Relaxed crystal structures

SrCuSb (P-6m2), relaxed in r2SCAN:
{"group": "P-6m2", "cell": {"a": 4.463, "c": 4.585}, "sites": [["Sr", "1a", 0, 0, 0], ["Cu", "1d", "1/3", "2/3", 0.5], ["Sb", "1f", "2/3", "1/3", 0.5]]}

ZrCuGa (P-6m2), relaxed in r2SCAN:
{"group": "P-6m2", "cell": {"a": 4.202, "c": 3.222}, "sites": [["Zr", "1a", 0, 0, 0], ["Cu", "1d", "1/3", "2/3", 0.5], ["Ga", "1f", "2/3", "1/3", 0.5]]}

ZrCuGa (P-6m2), relaxed in r2SCAN:
{"group": "P-6m2", "cell": {"a": 4.163, "c": 6.598}, "sites": [["Zr", "1a", 0, 0, 0], ["Zr", "1b", 0, 0, 0.5], ["Cu", "2h", "1/3", "2/3", 0.2937], ["Ga", "2i", "2/3", "1/3", 0.2294]]}

TiCuGa (P-6m2), relaxed in r2SCAN:
{"group": "P-6m2", "cell": {"a": 4.146, "c": 2.897}, "sites": [["Ti", "1a", 0, 0, 0], ["Cu", "1d", "1/3", "2/3", 0.5], ["Ga", "1f", "2/3", "1/3", 0.5]]}

LuCuSi (P-6m2), relaxed in r2SCAN:
{"group": "P-6m2", "cell": {"a": 4.057, "c": 3.622}, "sites": [["Lu", "1a", 0, 0, 0], ["Cu", "1d", "1/3", "2/3", 0.5], ["Si", "1f", "2/3", "1/3", 0.5]]}
